Relaxed structures from a DFT study of an O vacancy near the interface of orthorhombic Hf0.5Zr0.5O2(100) on amorphous SiO2

They can include metastable forms and reference structures, such as a clean host or a free molecule. Learned potentials proposed many of the starting structures, and made any amorphous part.

A reaction's end (H2Hf25O173Si37Zr25), relaxed in r2SCAN:
262
Lattice="11.3069 0 0 0.0483 11.343 0 0 0 25.8547" pbc="T T T"
O 9.679 7.96 0.02
O 11.181 10.24 0.046
O 6.733 1.03 0.177
O 2.87 5.978 0.152
O 4.942 7.619 0.229
O 9.303 1.855 0.304
O 0.343 6.754 0.32
O 7.259 8.808 0.256
O 4.858 4.07 0.422
O 2.44 10.89 0.384
Zr 2.416 1.808 0.97
Zr 9.116 4.091 0.961
Hf 1.091 4.952 0.974
Hf 3.549 9.269 1.071
Zr 11.289 8.574 1.201
Zr 4.637 5.807 1.294
Zr 6.832 10.654 1.292
Hf 5.904 2.739 1.38
Hf 8.222 7.361 1.404
Hf 10.461 0.577 1.453
O 4.248 1.546 1.79
O 10.923 3.651 1.84
O 8.797 10.703 1.753
O 6.593 6.147 1.856
O 1.859 8.408 1.888
O 7.69 3.277 2.446
O 5.315 10.043 2.423
O 0.938 1.046 2.477
O 2.03 3.364 2.465
O 8.901 5.569 2.579
O 9.908 7.886 2.564
O 3.199 5.541 2.66
O 4.159 7.874 2.661
O 11.035 10.197 2.705
O 6.48 0.978 2.765
O 0.705 6.09 2.935
O 5.287 3.977 3.022
O 7.479 8.64 2.964
O 3.008 10.679 3.043
O 9.787 1.579 3.124
Zr 4.594 0.462 3.636
Zr 0.265 2.806 3.636
Zr 2.425 7.295 3.628
Zr 7.065 5.066 3.654
Zr 9.269 9.656 3.736
Hf 7.949 1.77 4.039
Hf 3.429 4.032 4.025
Hf 10.311 6.263 4.019
Hf 5.646 8.55 3.973
Hf 1.254 10.844 4.004
O 3.496 1.939 4.474
O 10.338 4.198 4.518
O 5.813 6.485 4.459
O 1.247 8.755 4.509
O 8.095 11.057 4.548
O 0.509 1.239 5.058
O 7.293 3.51 5.074
O 2.763 5.772 5.128
O 9.585 8.048 5.051
O 5.061 10.298 5.061
O 1.686 3.513 5.244
O 8.473 5.778 5.193
O 3.945 8.043 5.274
O 10.712 10.34 5.299
O 6.19 1.247 5.366
O 4.675 4.193 5.736
O 0.196 6.482 5.723
O 6.972 8.775 5.659
O 2.473 11.031 5.741
O 9.171 1.961 5.766
Zr 2.319 1.756 6.31
Zr 9.116 4.03 6.297
Zr 4.577 6.296 6.28
Zr 0.095 8.6 6.304
Zr 6.847 10.84 6.307
Hf 8.149 7.381 6.558
Hf 3.652 9.64 6.646
Hf 10.363 0.579 6.65
Hf 5.847 2.822 6.696
Hf 1.381 5.1 6.658
O 6.442 6.163 7.068
O 4.146 1.663 7.213
O 10.965 3.957 7.159
O 1.95 8.51 7.154
O 8.658 10.777 7.224
O 0.833 1.082 7.628
O 9.9 7.917 7.62
O 7.622 3.396 7.735
O 3.17 5.606 7.719
O 5.432 10.164 7.722
O 8.82 5.645 7.791
O 1.981 3.35 7.941
O 4.308 7.926 7.877
O 11.023 10.181 7.874
O 6.518 1.116 8.053
O 7.502 8.408 8.281
O 9.753 1.772 8.4
O 5.246 3.903 8.446
O 0.813 6.244 8.351
O 3.08 10.75 8.408
Zr 6.968 5.21 8.854
Zr 2.567 7.387 8.948
Zr 0.156 2.86 8.959
Zr 9.121 9.695 8.96
Zr 4.751 0.559 9.051
Hf 10.268 6.393 9.118
Hf 1.208 10.809 9.165
Hf 3.412 4.001 9.32
Hf 5.696 8.611 9.305
Hf 7.925 1.931 9.395
O 5.649 6.468 9.68
O 1.294 8.767 9.684
O 10.336 4.378 9.786
O 3.481 1.91 9.923
O 8.395 0.027 10.023
O 0.554 1.185 10.141
O 9.747 8.111 10.176
O 2.772 5.779 10.33
O 8.433 6.015 10.329
O 7.288 3.741 10.441
O 5.172 10.342 10.36
O 10.738 10.335 10.412
O 3.96 8.11 10.587
O 7.392 9.141 10.624
O 1.583 3.531 10.665
O 6.237 1.392 10.758
O 0.064 6.549 11.008
O 9.223 2.314 11.109
O 4.53 4.105 11.079
O 2.343 10.9 11.143
Zr 2.165 1.592 11.514
Zr 9.089 4.364 11.469
Zr 0.211 8.669 11.471
Hf 10.037 0.491 11.624
Zr 4.54 6.195 11.583
Hf 8.378 7.66 11.692
Zr 6.854 10.836 11.771
Hf 1.266 5.291 11.905
O 6.498 6.817 11.994
Hf 6.038 3.207 12.087
O 1.903 8.296 12.314
Hf 3.468 9.515 12.261
O 10.837 4.093 12.544
O 0.273 1.582 12.616
O 8.414 0.079 12.658
H 5.406 4.911 12.937
O 8.902 6.01 12.904
O 9.897 8.34 12.87
O 3.012 5.853 12.971
O 10.966 10.487 12.974
O 3.406 1.361 13.055
O 5.147 10.741 13.073
O 7.599 4.024 13.21
O 4.654 7.913 13.215
O 7.227 8.861 13.171
Si 0.185 2.94 13.45
O 1.756 3.455 13.441
Si 6.218 7.639 13.422
O 5.916 1.797 13.457
O 0.732 6.082 13.735
Si 4.708 0.796 13.844
Si 10.344 9.426 14.026
H 4.185 3.628 14.082
Si 7.938 5.408 14.072
O 2.747 10.007 14.1
Si 2.179 6.283 14.383
O 6.774 6.509 14.486
Si 2.863 3.651 14.684
O 0.328 8.868 14.804
O 10.853 2.724 14.871
Si 1.909 9.107 15.129
O 9.188 9.661 15.141
O 2.547 7.613 15.185
O 2.561 5.059 15.396
O 8.734 5.122 15.44
O 4.563 0.778 15.48
O 2.611 2.437 15.716
O 0.261 0.364 15.973
Si 10.914 1.813 16.205
Si 3.932 1.892 16.487
O 9.545 7.439 16.484
O 9.375 1.596 16.635
O 4.875 3.233 16.619
Si 9.22 9.021 16.648
O 1.825 9.719 16.649
Si 9.391 5.856 16.735
O 10.764 5.085 17.106
Si 0.549 10.583 17.14
O 0.4 2.666 17.324
O 7.367 3.122 17.314
O 7.788 9.2 17.446
O 10.468 9.748 17.402
Si 5.922 3.642 17.788
Si 8.572 2.228 17.882
O 3.591 1.411 17.994
Si 10.988 3.854 18.15
O 8.528 5.621 18.059
O 5.995 5.221 18.174
O 0.83 0.041 18.509
O 7.966 1.01 18.74
O 9.609 3.174 18.71
Si 7.062 8.954 18.911
Si 7.268 5.851 19.006
O 5.492 2.804 19.099
O 5.445 9.094 19.195
O 7.29 7.419 19.321
Si 4.219 1.868 19.432
O 0.603 4.327 19.363
O 1.248 6.91 19.694
O 7.782 9.986 19.923
Si 8.418 0.1 19.994
Si 0.299 10.979 19.965
O 10.05 11.305 20.027
O 0.531 9.397 20.058
O 4.74 0.562 20.196
O 7.421 5.064 20.404
Si 1.123 5.444 20.38
O 3.06 8.738 20.42
O 3.256 2.652 20.486
Si 1.518 8.252 20.572
Si 4.669 8.803 20.617
O 2.589 5.101 20.937
O 0.958 0.44 21.158
O 5.037 4.391 21.247
O 7.986 0.869 21.319
O 5.176 7.443 21.345
Si 3.529 3.928 21.483
Si 6.557 4.62 21.696
O 0.143 5.539 21.669
O 5.05 9.929 21.724
Si 4.686 0.158 21.768
O 1.032 7.961 22.096
O 7.188 3.251 22.254
O 3.244 0.406 22.389
Si 7.225 1.66 22.465
Si 1.673 0.645 22.578
O 5.742 1.037 22.618
O 6.509 5.779 22.83
Si 0.433 6.634 22.835
Si 5.459 7.017 22.889
O 3.34 3.7 23.08
O 1.381 2.125 23.17
O 4.086 6.66 23.649
O 10.387 6.764 23.699
O 6.16 8.216 23.747
O 1.212 10.907 23.685
O 8.097 1.414 23.807
O 1.607 6.212 23.845
Si 2.489 2.837 24.16
Si 2.822 6.924 24.664
O 3.297 1.71 24.973
O 2.66 8.453 25.167
Si 7.923 1.882 25.314
Si 10.187 6.417 25.284
Si 5.874 8.653 25.259
Si 1.131 11.074 25.274
O 1.858 3.557 25.52
O 10.686 4.772 25.538
O 7.424 3.38 25.672
O 5.203 10.078 25.651
O 0.585 1.198 25.802
O 8.637 5.867 25.818

A reaction's end (H2Hf25O173Si37Zr25), relaxed in r2SCAN:
262
Lattice="11.3069 0 0 0.0483 11.343 0 0 0 25.8547" pbc="T T T"
O 9.681 7.946 0.017
O 11.183 10.226 0.044
O 2.872 5.964 0.148
O 6.734 1.016 0.175
O 4.944 7.606 0.226
O 9.305 1.841 0.301
O 0.346 6.74 0.317
O 7.261 8.794 0.253
O 4.861 4.057 0.418
O 2.441 10.876 0.381
Zr 2.418 1.794 0.968
Zr 9.118 4.077 0.958
Hf 1.093 4.939 0.971
Hf 3.551 9.255 1.068
Zr 11.291 8.56 1.199
Zr 4.639 5.794 1.291
Zr 6.834 10.64 1.29
Hf 5.905 2.726 1.377
Hf 8.225 7.347 1.402
Hf 10.463 0.563 1.45
O 4.25 1.533 1.788
O 10.925 3.637 1.837
O 8.799 10.69 1.75
O 6.595 6.133 1.853
O 1.861 8.394 1.885
O 7.692 3.264 2.443
O 5.317 10.03 2.42
O 0.94 1.032 2.474
O 2.031 3.35 2.462
O 8.903 5.556 2.576
O 9.909 7.873 2.562
O 3.2 5.527 2.656
O 4.161 7.86 2.658
O 11.037 10.183 2.702
O 6.482 0.965 2.763
O 0.706 6.076 2.932
O 5.288 3.964 3.019
O 7.481 8.627 2.961
O 3.01 10.666 3.04
O 9.789 1.566 3.121
Zr 4.596 0.449 3.634
Zr 0.267 2.792 3.634
Zr 2.427 7.282 3.626
Zr 7.067 5.053 3.652
Zr 9.271 9.643 3.734
Hf 7.951 1.757 4.036
Hf 3.431 4.019 4.022
Hf 10.313 6.249 4.016
Hf 5.648 8.537 3.97
Hf 1.256 10.83 4.001
O 3.498 1.926 4.471
O 10.34 4.185 4.515
O 5.815 6.472 4.456
O 1.249 8.742 4.506
O 8.097 11.044 4.545
O 9.587 8.034 5.048
O 0.511 1.226 5.055
O 7.295 3.496 5.071
O 2.765 5.758 5.125
O 5.063 10.285 5.059
O 1.688 3.499 5.241
O 8.475 5.764 5.19
O 3.947 8.03 5.271
O 10.714 10.327 5.296
O 6.192 1.233 5.363
O 4.677 4.18 5.733
O 0.198 6.468 5.72
O 6.974 8.762 5.656
O 2.475 11.018 5.738
O 9.174 1.947 5.763
Zr 2.321 1.743 6.308
Zr 9.118 4.017 6.294
Zr 4.58 6.283 6.277
Zr 0.097 8.587 6.302
Zr 6.849 10.827 6.305
Hf 10.365 0.566 6.647
Hf 8.151 7.368 6.555
Hf 3.655 9.627 6.644
Hf 5.849 2.809 6.693
Hf 1.384 5.086 6.655
O 6.445 6.15 7.065
O 4.148 1.65 7.21
O 10.968 3.944 7.156
O 1.952 8.497 7.151
O 8.66 10.764 7.221
O 0.835 1.068 7.625
O 9.903 7.904 7.617
O 7.625 3.383 7.732
O 3.172 5.593 7.716
O 5.434 10.151 7.72
O 8.822 5.631 7.788
O 1.983 3.337 7.938
O 4.31 7.913 7.874
O 11.025 10.167 7.872
O 6.52 1.103 8.05
O 0.816 6.231 8.347
O 7.504 8.395 8.278
O 9.756 1.759 8.397
O 5.248 3.89 8.443
O 3.082 10.737 8.405
Zr 6.971 5.197 8.851
Zr 2.57 7.374 8.946
Zr 4.754 0.546 9.049
Zr 0.159 2.847 8.956
Zr 9.123 9.682 8.957
Hf 10.271 6.38 9.115
Hf 1.211 10.796 9.162
Hf 3.414 3.988 9.317
Hf 5.698 8.598 9.302
Hf 7.928 1.918 9.393
O 5.652 6.456 9.677
O 1.296 8.754 9.681
O 10.339 4.365 9.783
O 3.484 1.897 9.92
O 8.397 0.014 10.02
O 0.556 1.172 10.138
O 9.75 8.098 10.173
O 2.775 5.766 10.327
O 8.435 6.002 10.327
O 7.29 3.728 10.438
O 5.174 10.329 10.358
O 10.741 10.322 10.409
O 3.962 8.097 10.584
O 7.394 9.129 10.62
O 1.586 3.518 10.662
O 6.238 1.379 10.754
O 0.066 6.536 11.005
O 9.226 2.301 11.106
O 4.533 4.092 11.076
O 2.345 10.887 11.14
Zr 2.168 1.579 11.511
Zr 9.092 4.351 11.466
Zr 0.214 8.656 11.468
Hf 10.04 0.478 11.621
Zr 4.542 6.182 11.58
Hf 8.381 7.647 11.689
Zr 6.856 10.823 11.768
Hf 1.269 5.279 11.902
O 6.501 6.805 11.991
Hf 6.041 3.195 12.084
O 1.906 8.283 12.311
Hf 3.47 9.502 12.259
O 10.84 4.08 12.54
O 0.276 1.569 12.613
O 8.416 0.067 12.655
H 5.409 4.899 12.933
O 8.905 5.997 12.901
O 9.9 8.327 12.867
O 3.015 5.841 12.968
O 10.968 10.473 12.971
O 3.407 1.347 13.053
O 5.149 10.729 13.071
O 7.601 4.011 13.207
O 4.657 7.901 13.212
O 7.23 8.849 13.168
Si 0.188 2.927 13.447
O 1.759 3.443 13.438
Si 6.221 7.627 13.419
O 5.918 1.785 13.454
O 0.734 6.07 13.732
Si 4.71 0.783 13.842
Si 10.346 9.412 14.023
H 4.188 3.614 14.08
Si 7.941 5.395 14.069
O 2.749 9.995 14.098
Si 2.181 6.271 14.38
O 6.778 6.497 14.483
Si 2.865 3.639 14.681
O 0.33 8.854 14.802
O 10.855 2.712 14.867
Si 1.911 9.095 15.127
O 9.189 9.647 15.138
O 2.549 7.601 15.183
O 2.564 5.047 15.393
O 8.737 5.109 15.437
O 4.565 0.765 15.478
O 2.614 2.425 15.713
O 0.263 0.352 15.969
Si 10.918 1.801 16.201
Si 3.933 1.879 16.485
O 9.546 7.425 16.482
O 9.379 1.584 16.631
O 4.878 3.219 16.619
Si 9.221 9.007 16.646
O 1.826 9.707 16.647
Si 9.393 5.843 16.732
O 10.767 5.073 17.104
Si 0.55 10.571 17.136
O 0.405 2.654 17.319
O 7.37 3.106 17.315
O 7.79 9.187 17.443
O 10.469 9.736 17.399
Si 5.924 3.626 17.789
Si 8.577 2.214 17.88
O 3.59 1.397 17.991
Si 10.993 3.841 18.147
O 8.529 5.605 18.055
O 5.997 5.204 18.177
O 0.827 0.031 18.505
O 7.976 0.993 18.737
O 9.614 3.16 18.708
Si 7.065 8.939 18.909
Si 7.271 5.835 19.005
O 5.495 2.784 19.099
O 5.449 9.079 19.193
O 7.294 7.404 19.319
Si 4.219 1.851 19.43
O 0.61 4.314 19.359
O 1.256 6.896 19.692
O 7.785 9.971 19.922
Si 8.423 0.084 19.993
Si 0.303 10.965 19.963
O 10.054 11.287 20.034
O 0.54 9.383 20.051
O 4.735 0.542 20.192
O 7.426 5.051 20.404
Si 1.129 5.429 20.377
O 3.065 8.724 20.422
O 3.258 2.636 20.486
Si 1.523 8.238 20.569
Si 4.674 8.788 20.616
O 2.594 5.086 20.936
O 0.967 0.425 21.154
O 5.042 4.374 21.245
O 7.987 0.857 21.316
O 5.182 7.428 21.343
Si 3.534 3.913 21.482
Si 6.562 4.605 21.695
O 0.148 5.526 21.665
O 5.059 9.914 21.723
Si 4.688 0.141 21.765
O 1.032 7.949 22.093
O 7.195 3.238 22.254
O 3.248 0.384 22.393
Si 7.228 1.647 22.462
Si 1.677 0.63 22.576
O 5.743 1.028 22.611
O 6.511 5.763 22.83
Si 0.435 6.621 22.831
Si 5.462 7.003 22.887
O 3.345 3.687 23.079
O 1.388 2.11 23.166
O 4.088 6.647 23.646
O 10.389 6.75 23.695
O 6.163 8.201 23.745
O 1.211 10.893 23.682
O 8.097 1.397 23.805
O 1.61 6.199 23.841
Si 2.494 2.823 24.159
Si 2.825 6.911 24.661
O 3.301 1.696 24.972
O 2.662 8.44 25.164
Si 7.925 1.867 25.312
Si 10.189 6.403 25.281
Si 5.877 8.64 25.257
Si 1.132 11.06 25.272
O 1.86 3.542 25.518
O 10.688 4.758 25.535
O 5.205 10.064 25.648
O 7.426 3.366 25.669
O 0.586 1.184 25.8
O 8.639 5.853 25.815

A reaction's end (H2Hf25O173Si37Zr25), relaxed in HSE06:
262
Lattice="11.3069 0 0 0.0483 11.343 0 0 0 25.8547" pbc="T T T"
O 9.689 7.947 0.039
O 11.203 10.216 0.071
O 6.752 1.024 0.201
O 2.883 5.968 0.155
O 4.96 7.613 0.245
O 9.316 1.857 0.309
O 0.354 6.752 0.33
O 7.27 8.812 0.266
O 4.891 4.09 0.432
O 2.452 10.89 0.393
Zr 2.41 1.794 0.98
Zr 9.124 4.09 0.976
Hf 1.099 4.95 0.991
Hf 3.557 9.262 1.08
Zr 11.292 8.555 1.222
Zr 4.644 5.806 1.306
Zr 6.836 10.647 1.307
Hf 5.91 2.742 1.391
Hf 8.223 7.356 1.414
Hf 10.46 0.564 1.46
O 4.24 1.569 1.805
O 8.792 10.71 1.771
O 10.919 3.675 1.867
O 6.589 6.156 1.882
O 1.859 8.421 1.904
O 5.317 10.047 2.43
O 0.93 1.045 2.48
O 7.69 3.283 2.456
O 2.019 3.354 2.474
O 8.893 5.568 2.592
O 9.902 7.887 2.574
O 3.193 5.539 2.655
O 4.153 7.873 2.671
O 11.026 10.189 2.715
O 6.471 0.978 2.774
O 0.71 6.116 2.942
O 5.292 3.997 3.024
O 7.484 8.66 2.962
O 3.013 10.7 3.047
O 9.794 1.59 3.122
Zr 4.588 0.461 3.634
Zr 0.259 2.799 3.64
Zr 2.423 7.29 3.629
Zr 7.064 5.066 3.662
Zr 9.266 9.651 3.741
Hf 7.952 1.768 4.045
Hf 3.431 4.029 4.025
Hf 10.31 6.259 4.027
Hf 5.649 8.549 3.977
Hf 1.255 10.838 4.007
O 3.519 1.944 4.489
O 10.359 4.204 4.534
O 5.832 6.491 4.475
O 1.268 8.757 4.522
O 8.117 11.061 4.558
O 0.518 1.236 5.053
O 7.302 3.512 5.074
O 2.77 5.772 5.123
O 9.59 8.048 5.053
O 5.067 10.303 5.056
O 1.694 3.505 5.245
O 8.481 5.771 5.199
O 3.96 8.036 5.281
O 10.723 10.331 5.302
O 6.214 1.241 5.379
O 6.987 8.79 5.648
O 4.687 4.209 5.729
O 0.205 6.497 5.72
O 2.484 11.046 5.734
O 9.188 1.978 5.759
Zr 2.32 1.752 6.304
Zr 9.118 4.03 6.297
Zr 4.581 6.291 6.279
Zr 0.097 8.595 6.301
Zr 6.853 10.832 6.302
Hf 10.362 0.579 6.646
Hf 8.149 7.383 6.56
Hf 3.651 9.639 6.64
Hf 5.847 2.822 6.695
Hf 1.381 5.1 6.655
O 6.439 6.186 7.078
O 4.138 1.687 7.216
O 10.959 3.978 7.17
O 1.942 8.529 7.16
O 8.655 10.796 7.228
O 0.831 1.088 7.616
O 9.904 7.92 7.616
O 7.625 3.401 7.727
O 3.167 5.615 7.709
O 5.428 10.173 7.701
O 8.81 5.649 7.791
O 1.972 3.357 7.937
O 4.295 7.933 7.879
O 11.015 10.184 7.871
O 6.502 1.128 8.057
O 0.819 6.259 8.34
O 7.513 8.443 8.265
O 9.763 1.786 8.391
O 5.255 3.927 8.431
O 3.084 10.769 8.393
Zr 6.967 5.21 8.849
Zr 0.157 2.86 8.947
Zr 2.562 7.389 8.94
Zr 9.134 9.696 8.948
Zr 4.742 0.559 9.032
Hf 10.271 6.389 9.115
Hf 1.212 10.806 9.159
Hf 3.416 4.002 9.312
Hf 5.7 8.616 9.291
Hf 7.928 1.927 9.388
O 5.674 6.485 9.676
O 1.304 8.771 9.684
O 10.358 4.38 9.793
O 3.504 1.916 9.927
O 8.413 0.023 10.009
O 0.566 1.19 10.123
O 9.744 8.114 10.168
O 2.782 5.785 10.315
O 8.446 6.007 10.325
O 5.189 10.355 10.327
O 7.303 3.744 10.423
O 10.75 10.333 10.408
O 3.968 8.111 10.58
O 7.388 9.142 10.618
O 1.604 3.528 10.657
O 6.261 1.392 10.757
O 0.079 6.561 10.991
O 9.226 2.318 11.096
O 4.554 4.136 11.052
O 2.358 10.911 11.123
Zr 2.166 1.587 11.494
Zr 9.095 4.36 11.459
Zr 0.203 8.664 11.456
Hf 10.029 0.49 11.615
Zr 4.543 6.207 11.564
Hf 8.372 7.659 11.684
Zr 6.85 10.841 11.743
Hf 1.27 5.289 11.893
O 6.498 6.809 11.989
Hf 6.043 3.219 12.069
O 1.888 8.32 12.304
Hf 3.46 9.516 12.262
O 10.838 4.09 12.536
O 8.395 0.085 12.632
O 0.281 1.588 12.591
H 5.399 4.916 12.933
O 3.015 5.861 12.949
O 8.901 6.007 12.89
O 9.902 8.339 12.854
O 3.384 1.362 13.042
O 10.94 10.493 12.97
O 5.146 10.765 13.045
O 7.604 4.029 13.188
O 4.657 7.915 13.196
O 7.226 8.85 13.16
O 5.883 1.83 13.448
Si 0.186 2.936 13.439
O 1.747 3.466 13.447
Si 6.217 7.634 13.411
O 0.743 6.086 13.712
Si 4.693 0.811 13.826
Si 10.337 9.422 14.017
H 4.18 3.634 14.079
Si 7.936 5.41 14.056
O 2.75 10.006 14.1
Si 2.184 6.291 14.362
O 6.77 6.505 14.473
Si 2.859 3.662 14.682
O 10.843 2.698 14.85
O 0.326 8.877 14.791
Si 1.903 9.111 15.122
O 9.183 9.645 15.135
O 2.542 7.619 15.17
O 2.565 5.075 15.382
O 8.724 5.131 15.428
O 4.55 0.785 15.461
O 2.609 2.454 15.719
O 0.247 0.367 15.989
Si 10.899 1.815 16.2
Si 3.929 1.895 16.476
O 9.53 7.435 16.491
O 9.362 1.605 16.632
O 4.877 3.228 16.611
Si 9.212 9.016 16.646
O 1.812 9.72 16.641
Si 9.373 5.855 16.732
O 10.744 5.089 17.109
Si 0.538 10.578 17.143
O 0.381 2.677 17.312
O 7.355 3.107 17.33
O 7.784 9.202 17.447
O 10.46 9.741 17.395
Si 5.911 3.637 17.787
Si 8.567 2.224 17.888
O 3.59 1.409 17.982
O 8.506 5.613 18.05
Si 10.973 3.858 18.148
O 5.982 5.215 18.169
O 0.816 0.028 18.518
O 9.601 3.174 18.71
O 7.986 1.004 18.756
Si 7.057 8.951 18.909
Si 7.251 5.847 18.999
O 5.47 2.808 19.097
O 5.443 9.09 19.203
O 7.279 7.414 19.308
Si 4.204 1.867 19.423
O 0.581 4.326 19.367
O 1.242 6.894 19.7
O 7.776 9.982 19.922
Si 8.424 0.088 20.008
Si 0.298 10.959 19.975
O 0.541 9.381 20.052
O 10.05 11.274 20.052
O 4.721 0.564 20.193
O 7.394 5.066 20.399
Si 1.115 5.431 20.386
O 3.06 8.707 20.422
O 3.243 2.646 20.479
Si 1.517 8.234 20.572
Si 4.665 8.797 20.621
O 2.581 5.083 20.929
O 0.955 0.409 21.175
O 7.997 0.857 21.334
O 5.024 4.369 21.28
O 5.184 7.451 21.362
Si 3.513 3.911 21.487
Si 6.549 4.613 21.699
O 0.15 5.53 21.684
O 5.026 9.933 21.721
Si 4.675 0.162 21.763
O 1.02 7.954 22.093
O 7.192 3.246 22.244
O 3.241 0.42 22.397
Si 7.227 1.656 22.466
Si 1.667 0.626 22.593
O 5.744 1.032 22.602
O 6.51 5.775 22.829
Si 0.437 6.631 22.844
Si 5.468 7.017 22.899
O 3.297 3.68 23.078
O 1.357 2.097 23.194
O 4.1 6.661 23.664
O 10.396 6.751 23.716
O 1.225 10.883 23.703
O 8.083 1.419 23.818
O 1.619 6.231 23.849
O 6.169 8.211 23.762
Si 2.465 2.82 24.173
Si 2.838 6.922 24.676
O 3.283 1.708 24.99
O 2.685 8.446 25.186
Si 7.931 1.879 25.328
Si 10.197 6.41 25.301
Si 5.886 8.648 25.273
Si 1.141 11.057 25.29
O 1.847 3.54 25.539
O 10.69 4.771 25.565
O 7.438 3.374 25.694
O 5.217 10.069 25.671
O 0.587 1.176 25.815
O 8.648 5.859 25.841
